Relaxed surfaces of GdTiO3 (Pnma)

Miller indices refer to the conventional cell with roughly a = 5.7 Å, b = 7.7 Å, c = 5.4 Å. A slab's termination, or an adsorbate's site, needn't be the most stable one. Unless it was free, the lattice is the bulk crystal's, which may come from another functional.

A (100) slab with N added as an adsorbate (8 Gd, 1 N, 24 O and 8 Ti atoms, net moment 51 μB), relaxed in RPBE with the first 28 atoms held:
41
Lattice="5.4601 0 0 0 7.8149 0 0 0 26.2845" pbc="T T F"
O 4.507 4.081 6.668
O 4.507 7.641 6.668
Gd 5.42 1.954 7.29
O 2.21 5.861 7.285
Ti 2.907 4.029 7.597
Ti 2.907 7.693 7.597
O 3.192 1.954 7.748
Gd 0.022 5.861 7.856
O 1.053 0.409 8.734
O 1.053 3.499 8.734
O 3.722 4.294 9.376
O 3.722 7.429 9.376
Gd 2.563 1.954 10.026
O 0.53 5.861 10.215
Ti 5.44 3.918 10.437
Ti 5.44 7.804 10.437
O 4.86 1.954 10.597
Gd 2.779 5.861 10.895
O 1.614 0.402 11.606
O 1.614 3.505 11.606
O 4.344 4.309 12.178
O 4.344 7.413 12.178
Gd 0.049 1.954 12.889
O 2.129 5.861 13.188
Ti 2.71 0.01 13.347
Ti 2.71 3.897 13.347
O 3.261 1.954 13.57
Gd 5.293 5.861 13.758
O 1.01 0.267 14.218
O 0.956 3.566 14.333
O 3.712 4.459 14.893
O 3.815 7.331 14.916
O 0.399 5.712 16.047
Ti 0.336 3.747 16.084
Ti 5.288 0.079 16.356
O 4.852 2.099 16.464
Gd 2.723 6.034 16.496
O 1.548 0.178 17.101
O 1.798 3.662 17.187
Gd 2.963 1.661 17.618
N 4.157 7.502 17.677

A (100) slab with N added as an adsorbate (8 Gd, 1 N, 24 O and 8 Ti atoms, net moment 51 μB), relaxed in RPBE with the first 28 atoms held:
41
Lattice="5.4601 0 0 0 7.8149 0 0 0 26.2845" pbc="T T F"
O 4.507 4.081 6.668
O 4.507 7.641 6.668
Gd 5.42 1.954 7.29
O 2.21 5.861 7.285
Ti 2.907 4.029 7.597
Ti 2.907 7.693 7.597
O 3.192 1.954 7.748
Gd 0.022 5.861 7.856
O 1.053 0.409 8.734
O 1.053 3.499 8.734
O 3.722 4.294 9.376
O 3.722 7.429 9.376
Gd 2.563 1.954 10.026
O 0.53 5.861 10.215
Ti 5.44 3.918 10.437
Ti 5.44 7.804 10.437
O 4.86 1.954 10.597
Gd 2.779 5.861 10.895
O 1.614 0.402 11.606
O 1.614 3.505 11.606
O 4.344 4.309 12.178
O 4.344 7.413 12.178
Gd 0.049 1.954 12.889
O 2.129 5.861 13.188
Ti 2.71 0.01 13.347
Ti 2.71 3.897 13.347
O 3.261 1.954 13.57
Gd 5.293 5.861 13.758
O 1.134 0.438 14.31
O 1.103 3.413 14.328
O 3.778 4.457 14.972
O 3.894 7.378 15.333
O 0.766 5.78 15.658
Gd 2.434 1.844 15.989
Ti 5.318 4.045 16.545
Ti 5.361 7.13 16.64
O 4.478 2.444 16.748
Gd 2.619 5.706 16.862
O 1.574 3.661 17.131
O 1.527 0.003 17.23
N 4.74 5.653 17.623

A (100) slab (8 Gd, 24 O and 8 Ti atoms, net moment 48 μB), relaxed in RPBE with the first 28 atoms held:
40
Lattice="5.4601 0 0 0 7.8149 0 0 0 26.2845" pbc="T T F"
O 4.507 4.081 6.668
O 4.507 7.641 6.668
Gd 5.42 1.954 7.29
O 2.21 5.861 7.285
Ti 2.907 4.029 7.597
Ti 2.907 7.693 7.597
O 3.192 1.954 7.748
Gd 0.022 5.861 7.856
O 1.053 0.409 8.734
O 1.053 3.499 8.734
O 3.722 4.294 9.376
O 3.722 7.429 9.376
Gd 2.563 1.954 10.026
O 0.53 5.861 10.215
Ti 5.44 3.918 10.437
Ti 5.44 7.804 10.437
O 4.86 1.954 10.597
Gd 2.779 5.861 10.895
O 1.614 0.402 11.606
O 1.614 3.505 11.606
O 4.344 4.309 12.178
O 4.344 7.413 12.178
Gd 0.049 1.954 12.889
O 2.129 5.861 13.188
Ti 2.71 0.01 13.347
Ti 2.71 3.897 13.347
O 3.261 1.954 13.57
Gd 5.293 5.861 13.758
O 0.992 0.388 14.407
O 0.992 3.522 14.408
O 3.783 4.317 15.05
O 3.782 7.406 15.051
Gd 2.754 1.955 15.926
O 0.466 5.862 16.034
Ti 0.179 0.123 16.188
Ti 0.18 3.788 16.188
O 4.942 1.957 16.496
Gd 2.695 5.862 16.496
O 1.776 0.176 17.117
O 1.779 3.733 17.116
